Relaxed structures: F-43m CuBr(110) on P-4m2 AlInP2(112) [zincblende (110)]

2 cells of CuBr(110) on 1 of AlInP2(112), with [001] along [1-10]; the film is strained by +0.9% and +0.6% in the plane and −0.8% along its normal. The learned potential PET-MAD placed the film on the substrate, for up to three pairs of terminations. DFT then relaxed up to 6 Å on each side of the interface, with the rest of the substrate held and the rest of the film rigid, and the same atoms of each slab alone.

The interface (9 Al, 24 Br, 24 Cu, 9 In and 18 P atoms), relaxed in r2SCAN+rVV10:
84
Lattice="5.6563 0 0 0 8.0216 0 0 0 53.76" pbc="T T F"
P 4.181 5.844 6.817
P 3.98 2.04 6.98
Al 5.234 3.911 7.543
In 5.264 7.989 7.497
Al 2.815 1.945 9.041
P 1.394 3.85 9.019
In 2.826 5.938 8.993
P 1.422 0.022 9.211
P 4.225 1.855 10.994
In 5.631 3.963 11.136
Al 5.641 7.956 11.127
P 4.2 6.053 11.164
P 1.414 7.875 13.018
In 2.828 1.949 13.108
Al 2.828 5.96 13.108
P 1.414 4.045 13.198
P 4.242 5.881 15.024
Al 0 3.966 15.114
In 0 7.977 15.114
P 4.242 2.051 15.204
P 1.414 3.887 17.029
Al 2.828 1.972 17.119
In 2.828 5.983 17.119
P 1.414 0.057 17.209
P 4.23 1.878 19.04
In 5.65 3.971 19.121
Al 0.001 7.992 19.117
P 4.244 6.075 19.218
P 1.436 7.902 21.029
Al 2.836 5.981 21.147
In 2.845 1.986 21.167
P 1.415 4.076 21.224
In 5.47 7.96 22.941
Al 5.518 4.024 23.001
P 4.098 5.882 23.148
P 4.246 2.086 23.264
Cu 2.872 1.982 24.947
Cu 2.85 6.002 24.925
Br 1.212 4.007 25.149
Br 1.347 8.006 25.284
Cu 5.358 3.998 27.09
Br 3.993 6.007 27.145
Cu 5.374 8.015 27.116
Br 3.989 1.995 27.18
Cu 2.521 2 29.132
Br 1.151 4.006 29.08
Cu 2.547 6.002 29.112
Br 1.163 8.006 29.11
Br 3.993 1.997 31.073
Cu 5.385 4.001 31.07
Br 3.993 6.008 31.073
Cu 5.385 8.011 31.07
Cu 2.557 1.995 33.043
Br 1.165 4.002 33.046
Cu 2.557 6.006 33.043
Br 1.165 8.013 33.046
Br 3.993 1.997 35.018
Cu 5.385 4.001 35.015
Br 3.993 6.008 35.018
Cu 5.385 8.011 35.015
Cu 2.557 1.995 36.988
Br 1.165 4.002 36.991
Cu 2.557 6.006 36.988
Br 1.165 8.013 36.991
Br 3.993 1.997 38.963
Cu 5.385 4.001 38.96
Br 3.993 6.008 38.963
Cu 5.385 8.011 38.96
Cu 2.557 1.995 40.933
Br 1.165 4.002 40.936
Cu 2.557 6.006 40.933
Br 1.165 8.013 40.936
Br 4.163 2.007 42.756
Br 4.163 6.018 42.756
Cu 5.516 4.007 43.156
Cu 5.516 8.018 43.156
Br 1.539 0.032 44.852
Cu 3.132 2.047 44.937
Br 1.539 4.043 44.852
Cu 3.132 6.058 44.937
Cu 4.87 0.005 45.7
Cu 4.87 4.016 45.7
Br 4.354 2.012 46.955
Br 4.354 6.023 46.955

The strained slab of F-43m CuBr(110) alone (24 Br and 24 Cu atoms), relaxed in r2SCAN+rVV10:
48
Lattice="5.6563 0 0 0 8.0216 0 0 0 35.84" pbc="T T F"
Br 1.519 3.977 6.98
Br 1.531 7.975 7.032
Cu 2.206 1.97 8.134
Cu 2.272 5.934 8.117
Cu 0.304 0.472 8.995
Cu 0.364 4.44 8.998
Br 4.394 2.308 9.119
Br 4.428 6.293 9.124
Cu 2.666 1.945 10.729
Cu 2.675 5.962 10.72
Br 1.357 4 11.165
Br 1.347 8.005 11.152
Br 4.007 1.999 12.979
Cu 5.399 4.003 12.976
Br 4.007 6.01 12.979
Cu 5.399 8.014 12.976
Cu 2.571 1.997 14.948
Cu 2.571 6.008 14.948
Br 1.179 4.004 14.951
Br 1.179 8.015 14.951
Br 4.007 1.999 16.924
Cu 5.399 4.003 16.921
Br 4.007 6.01 16.924
Cu 5.399 8.014 16.921
Cu 2.571 1.997 18.893
Br 1.179 4.004 18.896
Cu 2.571 6.008 18.893
Br 1.179 8.015 18.896
Br 4.007 1.999 20.869
Cu 5.399 4.003 20.866
Br 4.007 6.01 20.869
Cu 5.399 8.014 20.866
Cu 2.571 1.997 22.838
Br 1.179 4.004 22.841
Cu 2.571 6.008 22.838
Br 1.179 8.015 22.841
Br 4.177 2.009 24.662
Br 4.177 6.02 24.662
Cu 5.53 4.009 25.062
Cu 5.53 8.02 25.062
Br 1.553 0.034 26.757
Cu 3.146 2.049 26.842
Br 1.553 4.045 26.757
Cu 3.146 6.06 26.842
Cu 4.884 0.007 27.605
Cu 4.884 4.018 27.605
Br 4.368 2.014 28.86
Br 4.368 6.025 28.86
